Relaxed crystal structures

Nd2Cu(SO4)2(TeO3)2 (P-1), relaxed in r2SCAN+U:
{"group": "P-1", "cell": {"a": 5.239, "b": 8.024, "c": 8.321, "alpha": 62.16, "beta": 74.17, "gamma": 85.62}, "sites": [["Nd", "2i", 0.0698, 0.2491, 0.5192], ["Cu", "1a", 0, 0, 0], ["Te", "2i", 0.4905, 0.7335, 0.1474], ["S", "2i", 0.2516, 0.7452, 0.7563], ["O", "2i", 0.1326, 0.7489, 0.9349], ["O", "2i", 0.1455, 0.5843, 0.7483], ["O", "2i", 0.1804, 0.9166, 0.597], ["O", "2i", 0.2543, 0.9278, 0.1506], ["O", "2i", 0.2644, 0.5643, 0.3819], ["O", "2i", 0.2719, 0.1848, 0.7657], ["O", "2i", 0.4573, 0.2602, 0.277]]}

Nd3Cu2Sc(SO4)4(TeO3)4 (P1), relaxed in r2SCAN+U:
{"group": "P1", "cell": {"a": 10.417, "b": 7.927, "c": 8.208, "alpha": 62.54, "beta": 74.28, "gamma": 85.86}, "sites": [["Sc", "1a", 0.5417, 0.2649, 0.5162], ["Nd", "1a", 0.0378, 0.2521, 0.5133], ["Nd", "1a", 0.4686, 0.7523, 0.48], ["Nd", "1a", 0.9617, 0.7536, 0.479], ["Cu", "1a", -0.0043, 0.0046, -0.0041], ["Cu", "1a", 0.5011, -0.0059, -0.0043], ["Te", "1a", 0.2441, 0.7382, 0.1436], ["Te", "1a", 0.7439, 0.7195, 0.1491], ["Te", "1a", 0.263, 0.261, 0.8478], ["Te", "1a", 0.7488, 0.2686, 0.8404], ["S", "1a", 0.1246, 0.7401, 0.7562], ["S", "1a", 0.6261, 0.7488, 0.7579], ["S", "1a", 0.3902, 0.2561, 0.2573], ["S", "1a", 0.8598, 0.253, 0.2526], ["O", "1a", 0.0691, 0.7527, 0.9335], ["O", "1a", 0.5643, 0.7459, 0.9419], ["O", "1a", 0.4475, 0.2406, 0.0819], ["O", "1a", 0.909, 0.2467, 0.0717], ["O", "1a", 0.0616, 0.5803, 0.7545], ["O", "1a", 0.5739, 0.586, 0.7465], ["O", "1a", 0.454, 0.4142, 0.2621], ["O", "1a", 0.9183, 0.4192, 0.2501], ["O", "1a", 0.0964, 0.9158, 0.5912], ["O", "1a", 0.5917, 0.9222, 0.6003], ["O", "1a", 0.4155, 0.0846, 0.4273], ["O", "1a", 0.9046, 0.0845, 0.4061], ["O", "1a", 0.126, 0.9363, 0.1448], ["O", "1a", 0.627, 0.9184, 0.15], ["O", "1a", 0.3734, 0.0589, 0.8479], ["O", "1a", 0.87, 0.0744, 0.8391], ["O", "1a", 0.1294, 0.57, 0.3803], ["O", "1a", 0.6315, 0.5501, 0.39], ["O", "1a", 0.3841, 0.4189, 0.6113], ["O", "1a", 0.8657, 0.4394, 0.6097], ["O", "1a", 0.1353, 0.1888, 0.7636], ["O", "1a", 0.6308, 0.19, 0.7435], ["O", "1a", 0.3604, 0.8187, 0.2376], ["O", "1a", 0.8624, 0.8121, 0.2315], ["O", "1a", 0.2451, 0.2785, 0.282], ["O", "1a", 0.7126, 0.2543, 0.3024], ["O", "1a", 0.27, 0.7196, 0.7255], ["O", "1a", 0.7719, 0.7395, 0.7302]]}

Nd3Cu2Hf(PO4)(SO4)3(TeO3)4 (P1), relaxed in r2SCAN+U:
{"group": "P1", "cell": {"a": 10.447, "b": 7.872, "c": 8.097, "alpha": 64.18, "beta": 74.19, "gamma": 85.48}, "sites": [["Hf", "1a", 0.5369, 0.2577, 0.5078], ["Nd", "1a", 0.0473, 0.2533, 0.5047], ["Nd", "1a", 0.4632, 0.7553, 0.4837], ["Nd", "1a", 0.9598, 0.7554, 0.4801], ["Cu", "1a", 0.9965, 0.0045, 0.9924], ["Cu", "1a", 0.5009, 0.9992, 1.0065], ["Te", "1a", 0.2425, 0.732, 0.149], ["Te", "1a", 0.7407, 0.7164, 0.1555], ["Te", "1a", 0.2663, 0.2592, 0.8482], ["Te", "1a", 0.752, 0.2726, 0.8268], ["S", "1a", 0.1225, 0.7378, 0.7594], ["S", "1a", 0.6236, 0.7648, 0.7595], ["P", "1a", 0.3948, 0.254, 0.2471], ["S", "1a", 0.8617, 0.2522, 0.2497], ["O", "1a", 0.0636, 0.7519, 0.9385], ["O", "1a", 0.5621, 0.778, 0.9399], ["O", "1a", 0.4499, 0.2181, 0.07], ["O", "1a", 0.9115, 0.2445, 0.0669], ["O", "1a", 0.0617, 0.5793, 0.7526], ["O", "1a", 0.5651, 0.6017, 0.7567], ["O", "1a", 0.4725, 0.412, 0.2496], ["O", "1a", 0.9147, 0.4195, 0.251], ["O", "1a", 0.0963, 0.9119, 0.595], ["O", "1a", 0.5941, 0.9346, 0.597], ["O", "1a", 0.4208, 0.0869, 0.4315], ["O", "1a", 0.907, 0.0872, 0.4015], ["O", "1a", 0.127, 0.9383, 0.1402], ["O", "1a", 0.6235, 0.9143, 0.164], ["O", "1a", 0.3881, 0.0696, 0.8322], ["O", "1a", 0.8724, 0.0753, 0.833], ["O", "1a", 0.1221, 0.572, 0.3753], ["O", "1a", 0.6287, 0.5472, 0.3934], ["O", "1a", 0.3848, 0.4163, 0.6078], ["O", "1a", 0.8732, 0.4428, 0.6099], ["O", "1a", 0.1417, 0.1851, 0.7601], ["O", "1a", 0.6478, 0.2098, 0.7019], ["O", "1a", 0.3464, 0.8042, 0.2629], ["O", "1a", 0.8595, 0.8114, 0.2354], ["O", "1a", 0.2468, 0.2896, 0.2719], ["O", "1a", 0.7141, 0.2503, 0.2976], ["O", "1a", 0.2671, 0.7156, 0.7341], ["O", "1a", 0.7678, 0.7463, 0.735]]}

LiNd3CuHf(SO4)4(TeO3)4 (P1), relaxed in r2SCAN+U:
{"group": "P1", "cell": {"a": 10.514, "b": 7.901, "c": 8.122, "alpha": 63.1, "beta": 73.28, "gamma": 86.36}, "sites": [["Hf", "1a", 0.5381, 0.2502, 0.5332], ["Nd", "1a", 0.0399, 0.2553, 0.5087], ["Nd", "1a", 0.4658, 0.755, 0.4753], ["Nd", "1a", 0.9573, 0.7528, 0.4827], ["Cu", "1a", -0.0027, 0.0024, -0.0064], ["Li", "1a", 0.499, -0.0141, 0.0094], ["Te", "1a", 0.2476, 0.7433, 0.1396], ["Te", "1a", 0.7424, 0.7212, 0.152], ["Te", "1a", 0.2637, 0.2528, 0.8488], ["Te", "1a", 0.7486, 0.2572, 0.8466], ["S", "1a", 0.1204, 0.7417, 0.7543], ["S", "1a", 0.6137, 0.7582, 0.765], ["S", "1a", 0.3988, 0.2549, 0.2557], ["S", "1a", 0.8601, 0.2504, 0.2544], ["O", "1a", 0.0675, 0.757, 0.9335], ["O", "1a", 0.5597, 0.7723, 0.9441], ["O", "1a", 0.4506, 0.2137, 0.0925], ["O", "1a", 0.9061, 0.2415, 0.0716], ["O", "1a", 0.0517, 0.5832, 0.7569], ["O", "1a", 0.5489, 0.5977, 0.7646], ["O", "1a", 0.4771, 0.4096, 0.2476], ["O", "1a", 0.9201, 0.4174, 0.2484], ["O", "1a", 0.0965, 0.9181, 0.5873], ["O", "1a", 0.5868, 0.9331, 0.6001], ["O", "1a", 0.4125, 0.0897, 0.4407], ["O", "1a", 0.9031, 0.0833, 0.4078], ["O", "1a", 0.1338, 0.9488, 0.1306], ["O", "1a", 0.6308, 0.9146, 0.1617], ["O", "1a", 0.3845, 0.0725, 0.8234], ["O", "1a", 0.87, 0.0678, 0.8394], ["O", "1a", 0.1213, 0.5766, 0.3698], ["O", "1a", 0.6297, 0.5429, 0.3987], ["O", "1a", 0.3853, 0.4189, 0.6024], ["O", "1a", 0.8701, 0.434, 0.6193], ["O", "1a", 0.1356, 0.1915, 0.7592], ["O", "1a", 0.6417, 0.1984, 0.7244], ["O", "1a", 0.3517, 0.8122, 0.2515], ["O", "1a", 0.8661, 0.8072, 0.2327], ["O", "1a", 0.2576, 0.2952, 0.2777], ["O", "1a", 0.7129, 0.2512, 0.3091], ["O", "1a", 0.2639, 0.7156, 0.7214], ["O", "1a", 0.7582, 0.7373, 0.7289]]}

LiNd3CuTi(SO4)4(TeO3)4 (P1), relaxed in r2SCAN+U:
{"group": "P1", "cell": {"a": 10.436, "b": 8.12, "c": 8.231, "alpha": 60.47, "beta": 73.84, "gamma": 85.71}, "sites": [["Ti", "1a", 0.5562, 0.3201, 0.506], ["Nd", "1a", 0.0384, 0.2597, 0.5068], ["Nd", "1a", 0.4739, 0.7765, 0.4546], ["Nd", "1a", 0.9423, 0.7455, 0.4924], ["Cu", "1a", -0.0019, 0.0116, -0.0056], ["Li", "1a", 0.5077, -0.0445, -0.0263], ["Te", "1a", 0.2371, 0.7558, 0.1436], ["Te", "1a", 0.7568, 0.741, 0.1168], ["Te", "1a", 0.2616, 0.2593, 0.8547], ["Te", "1a", 0.7397, 0.2485, 0.8465], ["S", "1a", 0.1246, 0.7534, 0.7402], ["S", "1a", 0.6319, 0.7057, 0.7537], ["S", "1a", 0.4112, 0.2441, 0.3147], ["S", "1a", 0.8536, 0.2496, 0.2606], ["O", "1a", 0.0726, 0.766, 0.9177], ["O", "1a", 0.5712, 0.7967, 0.8679], ["O", "1a", 0.4553, 0.1389, 0.2099], ["O", "1a", 0.8846, 0.2361, 0.0837], ["O", "1a", 0.0625, 0.5882, 0.7531], ["O", "1a", 0.5376, 0.5601, 0.7814], ["O", "1a", 0.491, 0.4232, 0.2371], ["O", "1a", 0.9217, 0.4179, 0.2344], ["O", "1a", 0.0882, 0.9238, 0.5749], ["O", "1a", 0.6714, 0.8432, 0.5393], ["O", "1a", 0.437, 0.1239, 0.5134], ["O", "1a", 0.9032, 0.0845, 0.4134], ["O", "1a", 0.1185, 0.9488, 0.1562], ["O", "1a", 0.633, 0.9204, 0.1201], ["O", "1a", 0.3555, 0.0485, 0.8939], ["O", "1a", 0.8662, 0.062, 0.8405], ["O", "1a", 0.1078, 0.5789, 0.376], ["O", "1a", 0.6389, 0.5655, 0.3771], ["O", "1a", 0.3981, 0.4147, 0.6113], ["O", "1a", 0.8614, 0.4229, 0.6145], ["O", "1a", 0.1324, 0.2027, 0.7639], ["O", "1a", 0.6296, 0.2038, 0.7138], ["O", "1a", 0.3533, 0.7807, 0.2647], ["O", "1a", 0.8701, 0.8094, 0.2172], ["O", "1a", 0.2694, 0.2786, 0.3319], ["O", "1a", 0.7068, 0.2525, 0.3322], ["O", "1a", 0.2716, 0.7454, 0.6952], ["O", "1a", 0.7572, 0.624, 0.8034]]}

Nd3Cu2Ti(PO4)(SO4)3(TeO3)4 (P1), relaxed in r2SCAN+U:
{"group": "P1", "cell": {"a": 10.372, "b": 7.865, "c": 8.057, "alpha": 65.3, "beta": 75.47, "gamma": 86.26}, "sites": [["Ti", "1a", 0.5522, 0.3105, 0.4784], ["Nd", "1a", 0.0512, 0.254, 0.5024], ["Nd", "1a", 0.4686, 0.7666, 0.4894], ["Nd", "1a", 0.9414, 0.749, 0.4933], ["Cu", "1a", 0.9944, 0.006, 0.9945], ["Cu", "1a", 0.4928, 0.9875, 1.0241], ["Te", "1a", 0.2318, 0.74, 0.1606], ["Te", "1a", 0.7407, 0.7215, 0.1466], ["Te", "1a", 0.2699, 0.2583, 0.851], ["Te", "1a", 0.7477, 0.2616, 0.8162], ["S", "1a", 0.1214, 0.7414, 0.755], ["S", "1a", 0.6348, 0.7241, 0.7687], ["P", "1a", 0.4088, 0.257, 0.2608], ["S", "1a", 0.8613, 0.254, 0.2461], ["O", "1a", 0.067, 0.7592, 0.9326], ["O", "1a", 0.5793, 0.8008, 0.9086], ["O", "1a", 0.4565, 0.2071, 0.093], ["O", "1a", 0.9, 0.2377, 0.0666], ["O", "1a", 0.061, 0.5789, 0.7527], ["O", "1a", 0.5409, 0.5807, 0.7852], ["O", "1a", 0.4836, 0.4314, 0.242], ["O", "1a", 0.9238, 0.4208, 0.2385], ["O", "1a", 0.0879, 0.9097, 0.5948], ["O", "1a", 0.6582, 0.8687, 0.5712], ["O", "1a", 0.4517, 0.1092, 0.4436], ["O", "1a", 0.9084, 0.0913, 0.3959], ["O", "1a", 0.1149, 0.9393, 0.16], ["O", "1a", 0.6238, 0.9129, 0.1651], ["O", "1a", 0.3612, 0.0374, 0.8876], ["O", "1a", 0.8676, 0.0646, 0.8283], ["O", "1a", 0.1126, 0.5772, 0.3841], ["O", "1a", 0.6342, 0.5585, 0.3934], ["O", "1a", 0.396, 0.3956, 0.6136], ["O", "1a", 0.8675, 0.4278, 0.6032], ["O", "1a", 0.1384, 0.1855, 0.7673], ["O", "1a", 0.6377, 0.2087, 0.6797], ["O", "1a", 0.345, 0.8007, 0.2782], ["O", "1a", 0.8636, 0.8125, 0.2256], ["O", "1a", 0.259, 0.2782, 0.3009], ["O", "1a", 0.7141, 0.2596, 0.2997], ["O", "1a", 0.2676, 0.7279, 0.7225], ["O", "1a", 0.7652, 0.6452, 0.7979]]}

LiNd3CuHf(SO4)4(TeO3)4 (P1), relaxed in r2SCAN+U:
{"group": "P1", "cell": {"a": 10.504, "b": 9.205, "c": 8.13, "alpha": 76.7, "beta": 73.34, "gamma": 120.8}, "sites": [["Hf", "1a", 0.664, 0.2484, 0.5307], ["Nd", "1a", 0.1674, 0.2558, 0.5122], ["Nd", "1a", 0.8361, 0.7477, 0.4789], ["Nd", "1a", 0.3447, 0.7601, 0.4762], ["Cu", "1a", 1.0001, 0.0008, 0.9985], ["Li", "1a", 0.4872, 0.9794, 0.0077], ["Te", "1a", 0.6172, 0.7452, 0.1374], ["Te", "1a", 0.1043, 0.7157, 0.1549], ["Te", "1a", 0.3901, 0.2451, 0.8514], ["Te", "1a", 0.8803, 0.2635, 0.8434], ["S", "1a", 0.9919, 0.745, 0.754], ["S", "1a", 0.496, 0.7544, 0.7626], ["S", "1a", 0.5233, 0.2538, 0.256], ["S", "1a", 0.9867, 0.2501, 0.2537], ["O", "1a", 0.9384, 0.7595, 0.9315], ["O", "1a", 0.4508, 0.7652, 0.9442], ["O", "1a", 0.5534, 0.2124, 0.0933], ["O", "1a", 0.0324, 0.2464, 0.0689], ["O", "1a", 0.8491, 0.5818, 0.7541], ["O", "1a", 0.3501, 0.5984, 0.7619], ["O", "1a", 0.6781, 0.4092, 0.2468], ["O", "1a", 0.1273, 0.417, 0.2512], ["O", "1a", 0.0522, 0.9175, 0.5841], ["O", "1a", 0.5589, 0.9332, 0.6003], ["O", "1a", 0.458, 0.0894, 0.4409], ["O", "1a", 0.9466, 0.0825, 0.406], ["O", "1a", 0.6006, 0.938, 0.1448], ["O", "1a", 0.0921, 0.9202, 0.1481], ["O", "1a", 0.4234, 0.0686, 0.8208], ["O", "1a", 0.9064, 0.0717, 0.8411], ["O", "1a", 0.4179, 0.5725, 0.3808], ["O", "1a", 0.895, 0.5425, 0.3918], ["O", "1a", 0.5912, 0.4164, 0.6048], ["O", "1a", 0.0936, 0.4371, 0.6183], ["O", "1a", 0.2291, 0.1838, 0.7662], ["O", "1a", 0.7478, 0.2043, 0.7161], ["O", "1a", 0.7746, 0.8181, 0.232], ["O", "1a", 0.2523, 0.798, 0.2526], ["O", "1a", 0.3993, 0.2899, 0.2807], ["O", "1a", 0.8395, 0.251, 0.3064], ["O", "1a", 0.1275, 0.7286, 0.7259], ["O", "1a", 0.6277, 0.7286, 0.7241]]}

LiNd3CuTa(Te2O6)(SO4)4(TeO3)2 (P1), relaxed in r2SCAN+U:
{"group": "P1", "cell": {"a": 10.698, "b": 9.293, "c": 8.053, "alpha": 77.78, "beta": 72.27, "gamma": 121.86}, "sites": [["Ta", "1a", 0.6668, 0.2521, 0.538], ["Nd", "1a", 0.1669, 0.2545, 0.5168], ["Nd", "1a", 0.8368, 0.7462, 0.4745], ["Nd", "1a", 0.3475, 0.7622, 0.4785], ["Cu", "1a", 0.9924, 0.0009, 1.001], ["Li", "1a", 0.4887, 0.9696, 0.012], ["Te", "1a", 0.6217, 0.7481, 0.1367], ["Te", "1a", 0.1146, 0.7084, 0.1504], ["Te", "1a", 0.371, 0.2126, 0.8699], ["Te", "1a", 0.8785, 0.2614, 0.8464], ["S", "1a", 0.9886, 0.7479, 0.7517], ["S", "1a", 0.4952, 0.7504, 0.7626], ["S", "1a", 0.533, 0.2542, 0.2675], ["S", "1a", 0.9803, 0.2456, 0.258], ["O", "1a", 0.9404, 0.7657, 0.9304], ["O", "1a", 0.4582, 0.7646, 0.9458], ["O", "1a", 0.5497, 0.1968, 0.1136], ["O", "1a", 0.0172, 0.2416, 0.0701], ["O", "1a", 0.8418, 0.5828, 0.7579], ["O", "1a", 0.3411, 0.5985, 0.7695], ["O", "1a", 0.6962, 0.4082, 0.247], ["O", "1a", 0.1256, 0.4128, 0.25], ["O", "1a", 0.0513, 0.9196, 0.5778], ["O", "1a", 0.5656, 0.9323, 0.5986], ["O", "1a", 0.4677, 0.0955, 0.4608], ["O", "1a", 0.9393, 0.078, 0.4071], ["O", "1a", 0.608, 0.9425, 0.1427], ["O", "1a", 0.1237, 0.9263, 0.1283], ["O", "1a", 0.4303, 0.0593, 0.8162], ["O", "1a", 0.8952, 0.074, 0.8245], ["O", "1a", 0.4091, 0.5737, 0.3743], ["O", "1a", 0.8987, 0.5425, 0.3912], ["O", "1a", 0.5998, 0.3993, 0.6102], ["O", "1a", 0.0954, 0.4392, 0.621], ["O", "1a", 0.2456, 0.1884, 0.7483], ["O", "1a", 0.7478, 0.2151, 0.707], ["O", "1a", 0.753, 0.7991, 0.2596], ["O", "1a", 0.2576, 0.786, 0.2524], ["O", "1a", 0.4176, 0.298, 0.2941], ["O", "1a", 0.8365, 0.2514, 0.3183], ["O", "1a", 0.1232, 0.7323, 0.7157], ["O", "1a", 0.6168, 0.713, 0.7203]]}

Nd3Cu2GeTaTe4S3O28 (P1), relaxed in r2SCAN+U:
{"group": "P1", "cell": {"a": 10.429, "b": 7.901, "c": 8.041, "alpha": 64.55, "beta": 74.9, "gamma": 87.49}, "sites": [["Ta", "1a", 0.5344, 0.2862, 0.5077], ["Nd", "1a", 0.0496, 0.2633, 0.4959], ["Nd", "1a", 0.4654, 0.7592, 0.4871], ["Nd", "1a", 0.9242, 0.7474, 0.511], ["Cu", "1a", 1.0017, 0.0081, 0.9831], ["Cu", "1a", 0.5007, 0.9848, 1.0046], ["Te", "1a", 0.2356, 0.7292, 0.1519], ["Te", "1a", 0.7422, 0.7154, 0.1579], ["Te", "1a", 0.2679, 0.2354, 0.8689], ["Te", "1a", 0.7519, 0.2487, 0.8306], ["S", "1a", 0.1158, 0.7425, 0.7516], ["S", "1a", 0.6253, 0.711, 0.78], ["Ge", "1a", 0.4072, 0.2705, 0.2362], ["S", "1a", 0.8568, 0.2492, 0.251], ["O", "1a", 0.0664, 0.7579, 0.9321], ["O", "1a", 0.5867, 0.8059, 0.905], ["O", "1a", 0.4437, 0.1952, 0.0579], ["O", "1a", 0.8964, 0.2396, 0.0673], ["O", "1a", 0.0473, 0.5821, 0.755], ["O", "1a", 0.5137, 0.5861, 0.8071], ["O", "1a", 0.5092, 0.4377, 0.2473], ["O", "1a", 0.9139, 0.4205, 0.2435], ["O", "1a", 0.0848, 0.9137, 0.5904], ["O", "1a", 0.6652, 0.8458, 0.5729], ["O", "1a", 0.4464, 0.0987, 0.4578], ["O", "1a", 0.9127, 0.0907, 0.3934], ["O", "1a", 0.1526, 0.9701, 0.1033], ["O", "1a", 0.6236, 0.9053, 0.1673], ["O", "1a", 0.3959, 0.0716, 0.8161], ["O", "1a", 0.8687, 0.0568, 0.8325], ["O", "1a", 0.0964, 0.6043, 0.3686], ["O", "1a", 0.6409, 0.5513, 0.4134], ["O", "1a", 0.3938, 0.414, 0.6091], ["O", "1a", 0.873, 0.4233, 0.6162], ["O", "1a", 0.1412, 0.1903, 0.7562], ["O", "1a", 0.6503, 0.2036, 0.6812], ["O", "1a", 0.3478, 0.7867, 0.2696], ["O", "1a", 0.8703, 0.8192, 0.222], ["O", "1a", 0.2465, 0.3369, 0.2689], ["O", "1a", 0.7101, 0.2351, 0.3177], ["O", "1a", 0.2605, 0.7262, 0.7133], ["O", "1a", 0.7452, 0.611, 0.8203]]}

LiNd5Cu2Ta(SO4)6(TeO3)6 (P1), relaxed in r2SCAN+U:
{"group": "P1", "cell": {"a": 15.694, "b": 7.977, "c": 8.438, "alpha": 66.52, "beta": 110.43, "gamma": 85.62}, "sites": [["Ta", "1a", 0.54, 0.2538, 0.5454], ["Nd", "1a", 0.191, 0.2508, 0.5012], ["Nd", "1a", 0.8624, 0.251, 0.5191], ["Nd", "1a", 0.4743, 0.762, 0.4793], ["Nd", "1a", 0.8036, 0.7482, 0.4863], ["Nd", "1a", 0.1328, 0.7508, 0.4719], ["Cu", "1a", -0.002, -0.0011, -0.0044], ["Cu", "1a", 0.335, -0.0145, -0.0133], ["Li", "1a", 0.665, 0.9568, 0.0211], ["Te", "1a", 0.2171, 0.7443, 0.1522], ["Te", "1a", 0.5527, 0.6907, 0.1706], ["Te", "1a", 0.8743, 0.7399, 0.1432], ["Te", "1a", 0.4525, 0.2506, 0.8335], ["Te", "1a", 0.7824, 0.2566, 0.8505], ["Te", "1a", 0.1208, 0.2664, 0.8452], ["S", "1a", 0.3326, 0.7379, 0.7471], ["S", "1a", 0.6716, 0.7456, 0.7724], ["S", "1a", 0.0039, 0.7485, 0.7557], ["S", "1a", 0.3604, 0.2632, 0.2693], ["S", "1a", 0.657, 0.2312, 0.2741], ["S", "1a", 0.9879, 0.2578, 0.2273], ["O", "1a", 0.3522, 0.7348, 0.9301], ["O", "1a", 0.6905, 0.7511, 0.9523], ["O", "1a", 0.0258, 0.754, 0.9359], ["O", "1a", 0.3515, 0.2377, 0.105], ["O", "1a", 0.6282, 0.2128, 0.1001], ["O", "1a", 0.9586, 0.253, 0.0441], ["O", "1a", 0.2948, 0.5775, 0.7322], ["O", "1a", 0.6281, 0.5895, 0.7612], ["O", "1a", 0.9658, 0.5861, 0.7498], ["O", "1a", 0.4051, 0.4192, 0.2829], ["O", "1a", 0.6923, 0.4009, 0.2611], ["O", "1a", 0.0283, 0.4182, 0.2278], ["O", "1a", 0.2566, 0.9116, 0.5896], ["O", "1a", 0.5998, 0.9222, 0.6114], ["O", "1a", 0.9263, 0.9189, 0.5969], ["O", "1a", 0.4366, 0.0998, 0.451], ["O", "1a", 0.737, 0.0696, 0.4316], ["O", "1a", 0.0661, 0.087, 0.3803], ["O", "1a", 0.1337, 0.9408, 0.1431], ["O", "1a", 0.4739, 0.8908, 0.1603], ["O", "1a", 0.7986, 0.9335, 0.1477], ["O", "1a", 0.5344, 0.0829, 0.8038], ["O", "1a", 0.8587, 0.0659, 0.8435], ["O", "1a", 0.1967, 0.0793, 0.834], ["O", "1a", 0.1986, 0.5675, 0.3588], ["O", "1a", 0.556, 0.5239, 0.4145], ["O", "1a", 0.8792, 0.5666, 0.3809], ["O", "1a", 0.4719, 0.4222, 0.615], ["O", "1a", 0.79, 0.432, 0.6311], ["O", "1a", 0.1114, 0.4366, 0.6045], ["O", "1a", 0.3448, 0.2018, 0.7065], ["O", "1a", 0.6686, 0.2023, 0.7085], ["O", "1a", 0.0101, 0.1862, 0.7647], ["O", "1a", 0.3213, 0.7956, 0.2972], ["O", "1a", 0.6569, 0.776, 0.2599], ["O", "1a", 0.9847, 0.8196, 0.2274], ["O", "1a", 0.2712, 0.2806, 0.287], ["O", "1a", 0.5747, 0.2405, 0.3257], ["O", "1a", 0.9053, 0.2639, 0.2723], ["O", "1a", 0.4197, 0.7336, 0.716], ["O", "1a", 0.759, 0.725, 0.7457], ["O", "1a", 0.089, 0.7439, 0.7188]]}

LiNd3CuSn(SO4)4(TeO3)4 (P1), relaxed in r2SCAN+U:
{"group": "P1", "cell": {"a": 10.537, "b": 9.141, "c": 8.161, "alpha": 77.74, "beta": 73.09, "gamma": 121.1}, "sites": [["Sn", "1a", 0.6681, 0.2413, 0.5456], ["Nd", "1a", 0.165, 0.2581, 0.5183], ["Nd", "1a", 0.8356, 0.7471, 0.4774], ["Nd", "1a", 0.3571, 0.7742, 0.465], ["Cu", "1a", 1.0035, 0.0021, 0.9999], ["Li", "1a", 0.493, 0.9829, 0.0085], ["Te", "1a", 0.6216, 0.7472, 0.1351], ["Te", "1a", 0.1043, 0.7124, 0.1556], ["Te", "1a", 0.3936, 0.245, 0.85], ["Te", "1a", 0.8883, 0.2737, 0.8466], ["S", "1a", 1.0019, 0.7574, 0.7446], ["S", "1a", 0.4926, 0.7502, 0.7622], ["S", "1a", 0.5226, 0.2718, 0.2452], ["S", "1a", 0.9827, 0.2499, 0.2613], ["O", "1a", 0.9498, 0.7593, 0.929], ["O", "1a", 0.4464, 0.7604, 0.9434], ["O", "1a", 0.5531, 0.2163, 0.0917], ["O", "1a", 0.0368, 0.252, 0.0748], ["O", "1a", 0.8698, 0.5846, 0.7415], ["O", "1a", 0.3478, 0.599, 0.7541], ["O", "1a", 0.6537, 0.465, 0.2021], ["O", "1a", 0.1173, 0.4171, 0.268], ["O", "1a", 0.0295, 0.9177, 0.5985], ["O", "1a", 0.5602, 0.9319, 0.6011], ["O", "1a", 0.5131, 0.1413, 0.4142], ["O", "1a", 0.9414, 0.0825, 0.4106], ["O", "1a", 0.6019, 0.9392, 0.1473], ["O", "1a", 0.0903, 0.9161, 0.1515], ["O", "1a", 0.4266, 0.0658, 0.8241], ["O", "1a", 0.9161, 0.0823, 0.8442], ["O", "1a", 0.4217, 0.5725, 0.3744], ["O", "1a", 0.8903, 0.5395, 0.3871], ["O", "1a", 0.5949, 0.4128, 0.6069], ["O", "1a", 0.098, 0.4485, 0.6225], ["O", "1a", 0.2314, 0.1809, 0.7674], ["O", "1a", 0.7478, 0.1925, 0.7305], ["O", "1a", 0.7787, 0.8243, 0.2299], ["O", "1a", 0.2518, 0.7972, 0.2537], ["O", "1a", 0.3558, 0.2286, 0.3118], ["O", "1a", 0.8332, 0.2472, 0.3062], ["O", "1a", 0.1586, 0.7795, 0.6873], ["O", "1a", 0.6216, 0.7203, 0.7241]]}

LiNd3CuHf(SO4)4(TeO3)4 (P1), relaxed in HSE06:
{"group": "P1", "cell": {"a": 10.527, "b": 9.273, "c": 8.186, "alpha": 76.63, "beta": 73.6, "gamma": 121}, "sites": [["Hf", "1a", 0.6657, 0.2482, 0.5315], ["Nd", "1a", 0.1693, 0.256, 0.5139], ["Nd", "1a", 0.8334, 0.7478, 0.478], ["Nd", "1a", 0.3425, 0.7602, 0.4741], ["Cu", "1a", -0.0007, -0.0014, 0.9985], ["Li", "1a", 0.4841, 0.9725, 0.0074], ["Te", "1a", 0.6141, 0.7452, 0.1401], ["Te", "1a", 0.099, 0.7133, 0.1597], ["Te", "1a", 0.3931, 0.2444, 0.8483], ["Te", "1a", 0.8836, 0.2635, 0.8398], ["S", "1a", 0.9902, 0.7461, 0.7501], ["S", "1a", 0.496, 0.7568, 0.7582], ["S", "1a", 0.5238, 0.2531, 0.2611], ["S", "1a", 0.9884, 0.2496, 0.257], ["O", "1a", 0.9412, 0.76, 0.9263], ["O", "1a", 0.4545, 0.7669, 0.9381], ["O", "1a", 0.552, 0.2143, 0.0991], ["O", "1a", 0.029, 0.2448, 0.0751], ["O", "1a", 0.8458, 0.5858, 0.7516], ["O", "1a", 0.3484, 0.6048, 0.7581], ["O", "1a", 0.679, 0.4053, 0.2526], ["O", "1a", 0.1308, 0.4137, 0.2529], ["O", "1a", 0.0494, 0.9176, 0.5841], ["O", "1a", 0.5602, 0.9353, 0.5991], ["O", "1a", 0.4589, 0.0888, 0.4418], ["O", "1a", 0.9477, 0.0825, 0.4067], ["O", "1a", 0.5978, 0.9356, 0.1449], ["O", "1a", 0.087, 0.9144, 0.1503], ["O", "1a", 0.4267, 0.0707, 0.8193], ["O", "1a", 0.909, 0.0741, 0.8413], ["O", "1a", 0.4174, 0.5743, 0.3805], ["O", "1a", 0.8942, 0.5433, 0.3951], ["O", "1a", 0.5909, 0.4148, 0.6055], ["O", "1a", 0.0948, 0.4355, 0.6181], ["O", "1a", 0.2291, 0.1822, 0.7693], ["O", "1a", 0.7511, 0.2061, 0.7151], ["O", "1a", 0.774, 0.8178, 0.2293], ["O", "1a", 0.2512, 0.7965, 0.2504], ["O", "1a", 0.4021, 0.2911, 0.2886], ["O", "1a", 0.8439, 0.2535, 0.3124], ["O", "1a", 0.1242, 0.7283, 0.7175], ["O", "1a", 0.6241, 0.7274, 0.7178]]}
